Relaxed structures: P63/mmc SrIn2P2(0001) on F-43m GaAs(111)B

4 cells of SrIn2P2(0001) on 4 of GaAs(111)B, with [1-210] along [10-1]; the film is strained by −2.7% and −2.7% in the plane and +1.9% along its normal. The learned potential PET-MAD placed the film on the substrate, for up to three pairs of terminations. DFT then relaxed up to 6 Å on each side of the interface, with the rest of the substrate held and the rest of the film rigid, and the same atoms of each slab alone.

The interface (28 As, 28 Ga, 24 In, 24 P and 12 Sr atoms), relaxed in r2SCAN+rVV10:
116
Lattice="7.9899 0 0 -3.9949 6.9194 0 0 0 60.48" pbc="T T F"
Ga 3.992 2.481 6.688
Ga -2.154 5.673 6.689
Ga 2.153 5.671 6.684
As -0.003 0.291 6.772
As -1.746 3.308 6.77
As 1.741 3.31 6.769
As 0 6.915 6.832
Ga 0.002 0.004 9.253
Ga -1.991 3.454 9.253
Ga 1.993 3.455 9.25
Ga 0.003 6.918 9.328
As 1.993 1.155 10.117
As 6.001 1.155 10.118
As 0.002 4.604 10.117
As 3.996 4.611 10.107
Ga 1.998 1.153 12.554
Ga 5.992 1.153 12.554
Ga 0 4.613 12.554
Ga 3.995 4.613 12.554
As 0 2.307 13.37
As 3.995 2.307 13.37
As -1.998 5.766 13.37
As 1.998 5.766 13.37
Ga 0 2.307 15.816
Ga 3.995 2.307 15.816
Ga -1.998 5.766 15.816
Ga 1.998 5.766 15.816
As 0 0 16.632
As 3.995 0 16.632
As -1.997 3.46 16.632
As 1.997 3.46 16.632
Ga 0 0 19.078
Ga 3.995 0 19.078
Ga -1.997 3.46 19.078
Ga 1.997 3.46 19.078
As 1.998 1.153 19.894
As 5.992 1.153 19.894
As 0 4.613 19.894
As 3.995 4.613 19.894
Ga 1.998 1.153 22.34
Ga 5.992 1.153 22.34
Ga 0 4.613 22.34
Ga 3.995 4.613 22.34
As 2.003 5.763 23.064
As -0.003 2.308 23.205
As 3.997 2.314 23.178
As -2.003 5.761 23.18
Ga 2.066 5.725 25.45
Ga 4.047 2.29 25.624
Ga -1.956 5.729 25.626
Ga -0.014 2.315 25.671
As 0.123 6.85 26.424
As 2.005 3.509 26.494
As 3.955 6.888 26.495
As 5.986 3.462 26.561
Ga 2.061 1.111 27.711
In 5.97 3.459 29.249
In 3.942 0.015 29.321
In 1.989 3.53 29.282
In 3.917 6.868 29.281
P -0.027 2.305 30.373
P 3.992 2.376 30.46
P -2.073 5.712 30.462
P 1.929 5.791 30.458
Sr 1.967 1.155 32.455
Sr 5.956 1.181 32.489
Sr -0.056 4.606 32.488
Sr 3.941 4.629 32.533
P 3.958 0.006 34.438
P 7.952 0.006 34.438
P 1.96 3.466 34.438
P 5.955 3.466 34.438
In -0.037 2.312 35.612
In 3.958 2.312 35.612
In -2.035 5.772 35.612
In 1.96 5.772 35.612
In -0.037 2.309 38.39
In 3.958 2.309 38.39
In -2.034 5.769 38.39
In 1.961 5.769 38.39
P 3.958 0.003 39.565
P 7.953 0.003 39.565
P 1.961 3.463 39.565
P 5.956 3.463 39.565
Sr 1.96 1.156 41.554
Sr 5.955 1.156 41.554
Sr -0.038 4.616 41.554
Sr 3.957 4.616 41.554
P -0.037 2.309 43.544
P 3.958 2.309 43.544
P -2.035 5.769 43.544
P 1.96 5.769 43.544
In 3.958 0.003 44.717
In 7.953 0.003 44.717
In 1.96 3.463 44.717
In 5.955 3.463 44.717
In 3.957 0.007 47.496
In 7.952 0.007 47.496
In 1.96 3.466 47.496
In 5.955 3.466 47.496
P -0.037 2.313 48.671
P 3.957 2.313 48.671
P -2.035 5.773 48.671
P 1.96 5.773 48.671
Sr 1.96 1.161 50.704
Sr 5.955 1.161 50.704
Sr -0.037 4.621 50.704
Sr 3.958 4.621 50.704
P 3.957 0.008 52.658
P 7.952 0.008 52.658
P 1.96 3.467 52.658
P 5.955 3.467 52.658
In -0.038 2.314 53.914
In 3.957 2.314 53.914
In -2.035 5.774 53.914
In 1.96 5.774 53.914

The strained slab of P63/mmc SrIn2P2(0001) alone (24 In, 24 P and 12 Sr atoms), relaxed in r2SCAN+rVV10:
60
Lattice="7.9899 0 0 -3.9949 6.9194 0 0 0 38.4" pbc="T T F"
In 0.167 0.094 6.607
In -1.827 3.56 6.606
In 1.938 3.399 7.692
In -0.061 6.863 7.693
P 4.142 2.366 8.173
P 2.139 5.822 8.18
P -0.089 2.267 8.384
P -2.086 5.73 8.388
Sr 6.024 1.151 10.335
Sr 4.026 4.611 10.335
Sr 1.95 1.121 10.37
Sr -0.047 4.58 10.367
P 1.999 3.442 12.33
P 5.994 3.442 12.33
P 0.001 6.902 12.33
P 3.996 6.902 12.33
In 0.001 2.288 13.504
In 3.996 2.288 13.504
In -1.996 5.748 13.504
In 1.999 5.748 13.504
In 0.002 2.286 16.283
In 3.997 2.286 16.283
In -1.996 5.745 16.283
In 1.999 5.745 16.283
P 1.999 3.439 17.457
P 5.994 3.439 17.457
P 0.002 6.899 17.457
P 3.997 6.899 17.457
Sr 1.998 1.132 19.447
Sr 5.993 1.132 19.447
Sr 0.001 4.592 19.447
Sr 3.996 4.592 19.447
P 0.001 2.285 21.436
P 3.996 2.285 21.436
P -1.996 5.745 21.436
P 1.999 5.745 21.436
In 1.999 3.439 22.61
In 5.994 3.439 22.61
In 0.001 6.899 22.61
In 3.996 6.899 22.61
In 1.999 3.442 25.389
In 5.993 3.442 25.389
In 0.001 6.902 25.389
In 3.996 6.902 25.389
P 0.001 2.289 26.563
P 3.996 2.289 26.563
P -1.997 5.749 26.563
P 1.998 5.749 26.563
Sr 1.999 1.137 28.597
Sr 5.994 1.137 28.597
Sr 0.001 4.597 28.597
Sr 3.996 4.597 28.597
P 1.998 3.443 30.551
P 5.993 3.443 30.551
P 0.001 6.903 30.551
P 3.996 6.903 30.551
In 0.001 2.29 31.806
In 3.996 2.29 31.806
In -1.997 5.75 31.806
In 1.998 5.75 31.806

The interface (28 As, 28 Ga, 24 In, 24 P and 12 Sr atoms), relaxed in r2SCAN+rVV10:
116
Lattice="7.9899 0 0 -3.9949 6.9194 0 0 0 64" pbc="T T F"
As -2.003 5.761 7.527
Ga -2.003 3.704 9.085
Ga -3.782 6.794 9.094
Ga -0.223 6.79 9.096
As 5.984 1.148 9.614
Ga 1.994 3.463 9.969
As 1.994 1.129 10.233
As -0.03 4.619 10.234
As 4.017 4.624 10.237
Ga 5.992 1.155 12.331
Ga 1.997 1.166 12.655
Ga 0.011 4.606 12.655
Ga 3.985 4.607 12.658
As 0 2.307 13.389
As 3.995 2.307 13.389
As -1.998 5.766 13.389
As 1.998 5.766 13.389
Ga 0 2.307 15.836
Ga 3.995 2.307 15.836
Ga -1.998 5.766 15.836
Ga 1.998 5.766 15.836
As 0 0 16.651
As 3.995 0 16.651
As -1.997 3.46 16.651
As 1.997 3.46 16.651
Ga 0 0 19.098
Ga 3.995 0 19.098
Ga -1.997 3.46 19.098
Ga 1.997 3.46 19.098
As 1.998 1.153 19.913
As 5.992 1.153 19.913
As 0 4.613 19.913
As 3.995 4.613 19.913
Ga 1.998 1.153 22.359
Ga 5.992 1.153 22.359
Ga 0 4.613 22.359
Ga 3.995 4.613 22.359
As 0 2.307 23.175
As 3.995 2.307 23.175
As -1.998 5.766 23.175
As 1.998 5.766 23.175
Ga -0.013 2.328 25.612
Ga -1.997 5.767 25.609
Ga 1.974 5.769 25.612
Ga 3.97 2.322 25.672
As 7.978 0.008 26.377
As -1.987 3.482 26.474
As 1.946 3.491 26.503
As -0.013 6.901 26.474
Ga 7.959 0.021 28.803
Ga -1.874 3.554 28.94
Ga -0.017 6.77 28.941
Ga 1.927 3.503 28.985
As 1.987 1.133 29.572
As 5.952 1.18 29.568
As 4.01 4.637 29.572
In 0.07 4.579 31.186
In 1.971 1.111 32.136
In 6.023 1.141 32.13
In 4.023 4.666 32.136
P 0.007 2.456 33.02
P -1.787 5.65 32.992
P 1.877 5.694 33.02
P 3.996 2.311 33.17
Sr -3.979 6.916 34.985
Sr -1.975 3.465 35.091
Sr 1.986 3.472 35.085
Sr 0.012 6.906 35.091
P 2 1.158 37.03
P 5.995 1.158 37.03
P 0.003 4.618 37.03
P 3.997 4.618 37.03
In 0.003 2.311 38.204
In 3.998 2.311 38.204
In -1.995 5.771 38.204
In 2 5.771 38.204
In 0.006 2.31 40.983
In 4 2.31 40.983
In -1.992 5.77 40.983
In 2.003 5.77 40.983
P 2.003 1.157 42.158
P 5.998 1.157 42.158
P 0.006 4.617 42.158
P 4 4.617 42.158
Sr 0.005 0.003 44.147
Sr 4 0.003 44.147
Sr -1.992 3.463 44.147
Sr 2.003 3.463 44.147
P 0.005 2.31 46.136
P 4 2.31 46.136
P -1.992 5.77 46.136
P 2.003 5.77 46.136
In 2.003 1.157 47.31
In 5.998 1.157 47.31
In 0.005 4.616 47.31
In 4 4.616 47.31
In 2 1.158 50.089
In 5.994 1.158 50.089
In 0.002 4.618 50.089
In 3.997 4.618 50.089
P 0.002 2.311 51.264
P 3.997 2.311 51.264
P -1.996 5.771 51.264
P 1.999 5.771 51.264
Sr 0.001 0.006 53.297
Sr 3.996 0.006 53.297
Sr -1.996 3.466 53.297
Sr 1.998 3.466 53.297
P 1.999 1.159 55.251
P 5.994 1.159 55.251
P 0.001 4.618 55.251
P 3.996 4.618 55.251
In 0.001 2.312 56.507
In 3.996 2.312 56.507
In -1.996 5.771 56.507
In 1.999 5.771 56.507
